Relaxed crystal structures

Ca5V3O13 (P-3), no spin, relaxed in r2SCAN+U:
{"group": "P-3", "cell": {"a": 9.808, "c": 6.84}, "sites": [["Ca", "2d", "1/3", "2/3", -0.0112], ["Ca", "2d", "1/3", "2/3", 0.4838], ["Ca", "6g", 0.2458, 0.0106, 0.2379], ["V", "6g", 0.4016, 0.3731, 0.2559], ["O", "6g", 0.3284, 0.4968, 0.2422], ["O", "6g", 0.6042, 0.472, 0.2789], ["O", "6g", 0.3604, 0.26, 0.0516], ["O", "6g", 0.313, 0.2389, 0.4381], ["O", "2c", 0, 0, 0.1113]]}

Sr5V3O13 (P63/m), relaxed in r2SCANh:
{"group": "P6_3/m", "cell": {"a": 10.059, "c": 7.405}, "sites": [["Sr", "4f", "1/3", "2/3", 0.0016], ["Sr", "6h", 0.2469, -0.0094, 0.25], ["V", "6h", 0.3997, 0.3666, 0.25], ["O", "6h", 0.3219, 0.4838, 0.25], ["O", "6h", 0.596, 0.4671, 0.25], ["O", "12i", 0.3436, 0.2499, 0.0673], ["O", "2a", 0, 0, 0.25]]}

Y6V5SiO24 (I-4m2), relaxed in r2SCAN+U:
{"group": "I-4m2", "cell": {"a": 7.109, "c": 18.81}, "sites": [["Y", "2a", 0, 0, 0], ["Y", "2c", 0, 0.5, 0.25], ["Y", "4e", 0, 0, 0.3322], ["Y", "4f", 0, 0.5, 0.585], ["V", "2b", 0, 0, 0.5], ["V", "4e", 0, 0, 0.1668], ["V", "4f", 0, 0.5, 0.0832], ["Si", "2d", 0, 0.5, 0.75], ["O", "8i", 0.1844, 0, 0.1088], ["O", "8i", 0.1842, 0, 0.4417], ["O", "8i", 0.1846, 0, 0.7754], ["O", "8i", 0.3155, 0, 0.6414], ["O", "8i", 0.3154, 0, 0.9746], ["O", "8i", 0.3218, 0, 0.3046]]}

KCa6V4O17 (R-3m), relaxed in r2SCAN+U:
{"group": "R-3m", "cell": {"a": 7.168, "c": 27.048}, "sites": [["K", "3a", 0, 0, 0], ["Ca", "18h", 0.1737, 0.8263, 0.2354], ["V", "6c", 0, 0, 0.1363], ["V", "6c", 0, 0, 0.3183], ["O", "6c", 0, 0, 0.2002], ["O", "6c", 0, 0, 0.3838], ["O", "18h", 0.1316, 0.8684, 0.1189], ["O", "18h", 0.8758, 0.1242, 0.2922], ["O", "3b", 0, 0, 0.5]]}

Na2CaLa2V3O13 (P21/m), relaxed in r2SCAN+U:
{"group": "P2_1/m", "cell": {"a": 9.914, "b": 7.232, "c": 9.865, "beta": 120.13}, "sites": [["Na", "4f", 0.6667, 0.0082, 0.3386], ["La", "2e", 0.9861, 0.25, 0.2357], ["La", "2e", 0.2589, 0.25, 0.0116], ["Ca", "2e", 0.7393, 0.25, 0.7342], ["V", "2e", 0.3625, 0.25, 0.3884], ["V", "2e", 0.0212, 0.25, 0.6313], ["V", "2e", 0.606, 0.25, 0.9706], ["O", "2e", 0.472, 0.25, 0.3005], ["O", "2e", 0.826, 0.25, 0.532], ["O", "2e", 0.6924, 0.25, 0.1678], ["O", "2e", 0.4694, 0.25, 0.5874], ["O", "2e", 0.1018, 0.25, 0.513], ["O", "2e", 0.4064, 0.25, 0.8798], ["O", "4f", 0.2325, 0.068, 0.3144], ["O", "4f", 0.0912, 0.0664, 0.7604], ["O", "4f", 0.6778, 0.0674, 0.9154], ["O", "2e", -0.0107, 0.25, -0.0204]]}

Sr2Ca3V3O13 (P21/m), relaxed in r2SCAN+U:
{"group": "P2_1/m", "cell": {"a": 10.03, "b": 7.058, "c": 9.985, "beta": 119.93}, "sites": [["Ca", "4f", 0.6709, 0.0041, 0.3325], ["Sr", "2e", -0.0013, 0.25, 0.2403], ["Sr", "2e", 0.2417, 0.25, 0.9977], ["Ca", "2e", 0.7276, 0.25, 0.7462], ["V", "2e", 0.3733, 0.25, 0.4014], ["V", "2e", 0.0349, 0.25, 0.621], ["V", "2e", 0.5882, 0.25, 0.9639], ["O", "2e", 0.5101, 0.25, 0.3476], ["O", "2e", 0.841, 0.25, 0.4937], ["O", "2e", 0.6557, 0.25, 0.1586], ["O", "2e", 0.4575, 0.25, 0.6002], ["O", "2e", 0.1416, 0.25, 0.5294], ["O", "2e", 0.3911, 0.25, 0.8575], ["O", "4f", 0.2548, 0.0579, 0.3295], ["O", "4f", 0.0958, 0.0588, 0.7406], ["O", "4f", 0.6501, 0.0611, 0.9043], ["O", "2e", 0.975, 0.25, 0.9721]]}

Ba2Sr3V3O13 (P63/m), relaxed in r2SCAN+U:
{"group": "P6_3/m", "cell": {"a": 10.219, "c": 7.635}, "sites": [["Ba", "4f", "1/3", "2/3", -0.0004], ["Sr", "6h", 0.2454, 0.9916, 0.25], ["V", "6h", 0.3892, 0.3612, 0.25], ["O", "6h", 0.2989, 0.4648, 0.25], ["O", "6h", 0.583, 0.4726, 0.25], ["O", "12i", 0.34, 0.2462, 0.0714], ["O", "2a", 0, 0, 0.25]]}

Sr5V3O13 (P-3), relaxed in r2SCAN+U:
{"group": "P-3", "cell": {"a": 10.014, "c": 7.357}, "sites": [["Sr", "2d", "1/3", "2/3", -0.0154], ["Sr", "2d", "1/3", "2/3", 0.4818], ["Sr", "6g", 0.2372, 0.991, 0.2383], ["V", "6g", 0.3972, 0.3685, 0.2559], ["O", "6g", 0.3145, 0.482, 0.2405], ["O", "6g", 0.594, 0.472, 0.285], ["O", "6g", 0.3672, 0.2623, 0.0637], ["O", "6g", 0.3099, 0.2365, 0.4242], ["O", "2c", 0, 0, 0.1031]]}

Sr5V3O13 (P-6), relaxed in r2SCAN+U:
{"group": "P-6", "cell": {"a": 10.126, "c": 7.37}, "sites": [["Sr", "2h", "1/3", "2/3", 0.2455], ["Sr", "2i", "2/3", "1/3", 0.2488], ["Sr", "3j", 0.2313, 0.9986, 0], ["Sr", "3k", 0.7353, 0.0094, 0.5], ["V", "3j", 0.4104, 0.3774, 0], ["V", "3k", 0.6083, 0.6402, 0.5], ["O", "3j", 0.329, 0.4907, 0], ["O", "3k", 0.682, 0.5197, 0.5], ["O", "3j", 0.6055, 0.4774, 0], ["O", "3k", 0.4111, 0.5409, 0.5], ["O", "6l", 0.3574, 0.2625, 0.1864], ["O", "6l", 0.668, 0.76, 0.3191], ["O", "2g", 0, 0, 0.1029]]}

Ba2Sr3V3O13 (P-3), relaxed in r2SCAN+U:
{"group": "P-3", "cell": {"a": 10.169, "c": 7.564}, "sites": [["Ba", "2d", "1/3", "2/3", -0.0126], ["Ba", "2d", "1/3", "2/3", 0.4901], ["Sr", "6g", 0.2378, 0.9937, 0.2342], ["V", "6g", 0.3881, 0.3641, 0.2555], ["O", "6g", 0.294, 0.4643, 0.2436], ["O", "6g", 0.582, 0.4779, 0.2737], ["O", "6g", 0.3568, 0.257, 0.07], ["O", "6g", 0.3176, 0.2369, 0.4245], ["O", "2c", 0, 0, 0.1006]]}

Ba2Sr3V3O13 (P-1), relaxed in r2SCAN+U:
{"group": "P-1", "cell": {"a": 10.122, "b": 10.225, "c": 7.477, "alpha": 89.08, "beta": 91.13, "gamma": 119.71}, "sites": [["Sr", "2i", 0.3393, 0.6652, 0.9817], ["Sr", "2i", 0.3456, 0.6931, 0.4747], ["Ba", "2i", 0.2121, 0.9865, 0.2146], ["Ba", "2i", 0.0159, 0.2619, 0.2588], ["Sr", "2i", 0.7368, 0.7478, 0.2379], ["V", "2i", 0.4058, 0.3787, 0.2647], ["V", "2i", 0.6259, 0.0381, 0.2536], ["V", "2i", 0.9683, 0.6024, 0.2491], ["O", "2i", 0.3452, 0.5079, 0.2537], ["O", "2i", 0.5265, 0.845, 0.2288], ["O", "2i", 0.1575, 0.662, 0.2256], ["O", "2i", 0.599, 0.4648, 0.2989], ["O", "2i", 0.5164, 0.122, 0.2715], ["O", "2i", 0.871, 0.417, 0.3138], ["O", "2i", 0.3705, 0.2842, 0.0674], ["O", "2i", 0.7397, 0.1265, 0.0759], ["O", "2i", 0.8832, 0.6135, 0.055], ["O", "2i", 0.307, 0.2452, 0.4239], ["O", "2i", 0.7425, 0.0879, 0.4362], ["O", "2i", 0.9494, 0.724, 0.3875], ["O", "2i", 0.96, 0.9968, 0.085]]}
